Relaxed crystal structures

Cs2PbF4 (I4/mmm), relaxed in r2SCAN:
{"group": "I4/mmm", "cell": {"a": 4.818, "c": 14.937}, "sites": [["Cs", "4e", 0, 0, 0.3534], ["Pb", "2a", 0, 0, 0], ["F", "4c", 0, 0.5, 0], ["F", "4e", 0, 0, 0.1627]]}

CaHg2F4 (I4/mmm), relaxed in r2SCAN:
{"group": "I4/mmm", "cell": {"a": 4.841, "c": 11.183}, "sites": [["Hg", "4e", 0, 0, 0.3848], ["Ca", "2a", 0, 0, 0], ["F", "4c", 0, 0.5, 0], ["F", "4e", 0, 0, 0.1958]]}

MgF6 (I4/mmm), relaxed in r2SCAN:
{"group": "I4/mmm", "cell": {"a": 3.799, "c": 14.002}, "sites": [["F", "4e", 0, 0, 0.3385], ["Mg", "2a", 0, 0, 0], ["F", "4c", 0, 0.5, 0], ["F", "4e", 0, 0, 0.2384]]}

BeF6 (I4/mmm), relaxed in r2SCAN:
{"group": "I4/mmm", "cell": {"a": 3.234, "c": 19.156}, "sites": [["F", "4e", 0, 0, 0.3739], ["Be", "2a", 0, 0, 0], ["F", "4c", 0, 0.5, 0], ["F", "4e", 0, 0, 0.3007]]}

K2CdF4 (I4/mmm), relaxed in r2SCAN:
{"group": "I4/mmm", "cell": {"a": 4.374, "c": 13.266}, "sites": [["K", "4e", 0, 0, 0.3565], ["Cd", "2a", 0, 0, 0], ["F", "4c", 0, 0.5, 0], ["F", "4e", 0, 0, 0.1659]]}
